Relaxed surfaces of HfZrAl6 (I4mm)

Miller indices refer to the conventional cell with roughly a = 4.0 Å, c = 17.1 Å. A slab's termination, or an adsorbate's site, needn't be the most stable one. Unless it was free, the lattice is the bulk crystal's, which may come from another functional.

A (114) slab (30 Al, 5 Hf and 5 Zr atoms), relaxed in PBEsol with the first 8 atoms held:
40
Lattice="5.6213 0 0 2.8107 10.2383 0 0 0 24.5077" pbc="T T F"
Al 1.405 1.249 12.245
Al 4.216 1.249 12.245
Hf 2.811 8.857 12.198
Al 2.811 3.82 12.252
Zr 5.621 3.907 12.309
Al 4.216 6.39 12.259
Al 7.027 6.39 12.259
Al 5.621 8.94 12.253
Al 4.206 9.535 7.315
Al 7.036 9.535 7.315
Al 2.811 1.899 7.4
Al 2.811 7.008 7.369
Hf 5.621 1.746 7.603
Al 1.376 4.366 7.651
Al 4.245 4.367 7.651
Zr 5.621 7.024 7.682
Hf 2.811 0.183 9.83
Al 5.621 0.219 9.878
Al 1.404 2.772 9.922
Al 4.217 2.771 9.921
Al 5.621 5.375 9.92
Al 4.201 7.972 9.857
Al 7.042 7.972 9.857
Zr 2.811 5.468 9.982
Hf 5.621 7.3 14.514
Al 5.621 2.293 14.636
Al 2.811 7.387 14.577
Al 4.212 9.969 14.584
Al 7.03 9.969 14.584
Zr 2.811 2.343 14.679
Al 1.387 4.805 14.655
Al 4.235 4.805 14.655
Hf 2.811 5.745 16.811
Al 4.187 8.358 16.843
Al 7.056 8.358 16.843
Zr 5.621 0.777 16.938
Al 2.811 0.595 17.086
Al 5.621 5.787 17.137
Al 1.397 3.264 17.201
Al 4.225 3.264 17.201

A (001) slab (12 Al, 2 Hf and 2 Zr atoms), relaxed in PBEsol with the first 8 atoms held:
16
Lattice="3.9749 0 0 0 3.9749 0 0 0 29.9613" pbc="T T F"
Hf 1.987 1.987 11.68
Al 0 0 11.779
Al 1.987 0 13.904
Al 0 1.987 13.904
Al 1.987 1.987 16.057
Zr 0 0 16.161
Al 1.987 0 18.209
Al 0 1.987 18.209
Al 0 0 7.485
Zr 1.987 1.987 7.708
Al 1.987 0 9.652
Al 0 1.987 9.652
Hf 0 0 20.249
Al 1.987 1.987 20.297
Al 1.987 0 22.371
Al 0 1.987 22.371

A (116) slab (36 Al, 6 Hf and 6 Zr atoms), relaxed in PBEsol with the first 19 atoms held:
48
Lattice="5.6213 0 0 0 12.0134 0 0 0 26.5021" pbc="T T F"
Al 1.405 10.119 10.994
Al 4.216 10.119 10.994
Al 0 0.625 11.504
Zr 2.811 0.699 11.577
Al 1.405 3.145 12.013
Al 4.216 3.145 12.013
Hf 0 5.575 12.436
Al 2.811 5.646 12.505
Al 1.405 8.146 12.996
Al 4.216 8.146 12.996
Al 2.811 10.666 13.506
Zr 0 10.74 13.579
Al 1.405 1.172 14.015
Al 4.216 1.172 14.015
Hf 2.811 3.603 14.438
Al 0 3.673 14.507
Al 1.405 6.174 14.998
Al 4.216 6.174 14.998
Al 0 8.693 15.508
Al 0 4.913 7.554
Zr 2.811 4.803 7.676
Al 1.409 7.275 7.816
Al 4.212 7.275 7.816
Al 2.811 9.731 8.346
Hf 0 9.587 8.531
Al 1.372 0.067 9.081
Al 4.249 0.067 9.081
Al 2.811 2.547 9.349
Zr 0 2.705 9.563
Al 1.401 5.169 10.003
Al 4.221 5.169 10.003
Hf 2.811 7.585 10.438
Al 0 7.624 10.474
Zr 2.811 8.731 15.569
Al 1.384 11.136 16.026
Al 4.237 11.136 16.026
Hf 0 1.615 16.411
Al 2.811 1.642 16.45
Al 1.399 4.204 17.032
Al 4.222 4.204 17.032
Zr 0 6.763 17.477
Al 2.811 6.602 17.661
Al 1.397 9.091 18.235
Al 4.225 9.091 18.235
Hf 2.811 11.546 18.322
Al 0 11.517 18.66
Al 1.468 1.941 18.832
Al 4.153 1.941 18.832

A (112) slab (24 Al, 4 Hf and 4 Zr atoms), relaxed in PBEsol with the first 12 atoms held:
32
Lattice="5.6213 0 0 0 9.0068 0 0 0 25.0503" pbc="T T F"
Hf 2.811 1.061 10.811
Al 0 1.155 10.842
Al 1.405 7.703 11.514
Al 4.216 7.703 11.514
Al 2.811 5.22 12.177
Zr 0 5.318 12.21
Al 1.405 2.736 12.841
Al 4.216 2.736 12.841
Hf 0 0.184 13.482
Al 2.811 0.278 13.513
Al 1.405 6.825 14.184
Al 4.216 6.825 14.184
Al 1.415 4.426 7.724
Al 4.206 4.426 7.724
Al 2.811 1.993 7.986
Hf 0 2.015 8.242
Al 1.4 8.609 8.613
Al 4.221 8.609 8.613
Al 0 6.246 9.313
Zr 2.811 6.236 9.534
Al 1.406 3.581 10.251
Al 4.215 3.581 10.251
Al 0 4.355 14.848
Zr 2.811 4.471 14.821
Al 1.399 1.859 15.539
Al 4.222 1.859 15.539
Hf 2.811 8.275 16.091
Al 0 8.369 16.361
Al 1.388 5.963 17.021
Al 4.233 5.963 17.021
Zr 0 3.504 17.459
Al 2.811 3.513 17.563
